Relaxed surfaces of PbSe4 (P212121)

Miller indices refer to the conventional cell with roughly a = 4.8 Å, b = 4.2 Å, c = 28.1 Å. A slab's termination, or an adsorbate's site, needn't be the most stable one. Unless it was free, the lattice is the bulk crystal's, which may come from another functional.

A (001) slab (4 Pb and 16 Se atoms), relaxed in r2SCAN+rVV10:
20
Lattice="4.1675 0 0 0 4.8282 0 0 0 40.3471" pbc="T T F"
Se 4.125 0.843 7.213
Se 2.672 2.465 8.109
Se 4.156 4.117 9.004
Pb 2.093 0.578 11.636
Se 4.158 2.559 11.855
Se 2.095 0.146 14.438
Pb 4.158 2.994 14.658
Se 2.098 1.71 17.272
Se 3.588 0.055 18.143
Se 2.114 3.275 19.073
Se 0.03 1.554 21.274
Se 1.504 4.773 22.204
Se 0.014 3.118 23.075
Pb 2.075 1.834 25.69
Se 0.011 4.682 25.909
Se 2.074 2.27 28.492
Pb 0.009 4.25 28.711
Se 2.072 0.711 31.343
Se 0.588 2.363 32.238
Se 2.041 3.985 33.134
